Relaxed structures from a DFT study of a free-standing (100) film of 8 cation layers cut from tetragonal (P42/nmc) ZrO2; indexed on a 3.6 × 3.6 × 5.2 Å cell, with 1 × (3 O replaced by 2 N) on each face per 37 Å² cell

They can include metastable forms, forms that only their symmetry keeps from distorting, and reference structures, such as a clean host or a free molecule. Many lattices were held, and may come from another functional. Learned potentials proposed many of the starting structures, and made any amorphous part.

A film (4 N, 26 O and 16 Zr atoms), relaxed in r2SCAN+rVV10:
46
Lattice="5.2038 0 0 0 7.1895 0 0 0 27.7" pbc="T T F"
O 2.338 1.771 6.987
O 1.292 5.371 7.257
O 3.777 5.363 7.625
Zr 2.453 3.673 7.725
Zr 2.456 7.056 7.717
Zr 0.008 5.364 9.082
O 3.785 0.262 9.234
O 3.774 3.281 9.254
N 1.163 3.584 9.264
N 1.182 7.147 9.278
Zr 0.125 1.772 9.681
O 4.168 5.376 10.947
Zr 2.664 3.612 11.096
Zr 2.656 7.127 11.059
O 1.601 1.78 11.178
O 4.173 1.753 11.309
O 1.61 5.366 11.288
O 1.031 0.003 12.948
O 3.65 3.684 12.916
Zr 5.197 5.348 12.904
O 3.664 7.041 12.931
O 1.071 3.559 12.99
Zr 0.05 1.813 13.087
Zr 2.552 7.133 14.613
O 1.532 5.386 14.709
O 1.57 1.753 14.752
O 4.141 1.903 14.769
Zr 2.609 3.598 14.795
O 4.156 5.26 14.785
O 3.632 0.001 16.391
O 0.992 3.58 16.412
O 1 7.164 16.521
Zr 5.15 1.818 16.641
Zr 5.141 5.333 16.605
O 3.637 3.568 16.754
Zr 2.477 7.173 18.019
N 1.42 1.798 18.421
N 1.439 5.361 18.436
O 4.032 5.663 18.446
O 4.02 1.493 18.466
Zr 2.594 3.581 18.618
Zr 0.146 1.889 19.983
Zr 0.149 5.272 19.975
O 4.029 3.582 20.075
O 1.31 3.574 20.443
O 0.265 7.174 20.713

A film (4 N, 26 O and 16 Zr atoms), relaxed in r2SCAN+rVV10:
46
Lattice="5.2038 0 0 0 7.1895 0 0 0 27.3" pbc="T T F"
O 2.345 5.401 6.993
O 1.281 1.797 7.273
O 3.766 1.802 7.636
Zr 2.448 0.108 7.739
Zr 2.444 3.497 7.728
Zr 0.002 1.815 9.085
N 1.159 0.023 9.296
N 1.149 3.602 9.255
O 3.764 3.878 9.263
O 3.759 6.901 9.257
Zr 0.102 5.403 9.687
O 4.15 1.787 10.958
Zr 2.612 0.048 11.101
Zr 2.669 3.575 11.098
O 1.575 5.374 11.2
O 1.59 1.836 11.274
O 4.156 5.407 11.319
O 1.048 0 12.901
O 3.671 0.111 12.942
Zr 5.181 1.818 12.861
O 3.622 3.496 12.92
O 1.041 3.6 13.064
Zr 0.055 5.379 13.089
Zr 2.637 0.027 14.688
O 4.156 1.88 14.741
O 1.536 1.721 14.798
Zr 2.587 3.578 14.821
O 4.118 5.316 14.777
O 1.563 5.483 14.75
O 0.932 3.622 16.236
O 3.721 0.033 16.457
Zr 0.022 1.824 16.478
Zr 5.183 5.398 16.605
O 3.654 3.544 16.699
O 1.098 7.183 16.734
O 1.697 1.997 18.214
O 1.638 5.177 18.224
Zr 2.611 7.138 18.245
O 4.249 1.617 18.526
N 4.193 5.586 18.559
Zr 3.137 3.63 18.733
Zr 0.59 1.914 19.87
Zr 0.515 5.282 19.901
N 1.349 0 20.127
O 4.466 3.541 20.298
O 1.766 3.583 20.307

A film (4 N, 26 O and 16 Zr atoms), relaxed in r2SCAN+rVV10:
46
Lattice="5.2038 0 0 0 7.1895 0 0 0 27.9" pbc="T T F"
O 2.495 1.835 7.003
O 1.355 5.442 7.383
Zr 2.57 7.104 7.716
O 3.828 5.298 7.768
Zr 2.51 3.667 7.888
O 3.936 0.275 9.194
Zr 0.118 5.555 9.183
N 1.325 0.151 9.271
N 1.097 3.654 9.379
O 3.648 3.1 9.493
Zr 0.112 1.808 9.827
O 3.925 5.429 10.869
Zr 2.717 0.024 11.042
Zr 2.447 3.86 11.195
O 1.293 5.617 11.216
O 1.61 1.852 11.393
O 4.313 1.301 11.5
O 3.815 3.605 12.765
Zr 5.026 5.487 12.925
O 1.246 3.844 13.01
O 3.238 6.612 13.047
Zr 0.136 2.062 13.155
O 0.712 0.045 13.454
O 3.96 1.791 14.622
Zr 2.411 0.159 14.817
Zr 2.773 3.727 14.798
O 1.384 2.064 14.872
O 4.55 4.853 14.862
O 1.865 5.403 15.325
O 3.81 7.13 16.34
Zr 5.024 1.907 16.529
O 1.188 0.24 16.645
O 3.327 3.168 16.718
Zr 0.11 5.513 16.847
O 0.764 3.525 17.228
Zr 2.704 7.182 18.136
O 4.449 1.307 18.414
N 3.95 5.458 18.445
N 1.391 5.642 18.626
Zr 2.524 3.791 18.708
O 1.899 1.615 19.084
Zr 0.15 1.859 20.106
Zr 5.193 5.304 20.08
O 3.983 3.439 20.179
O 1.253 3.686 20.424
O 5.106 0.01 20.897
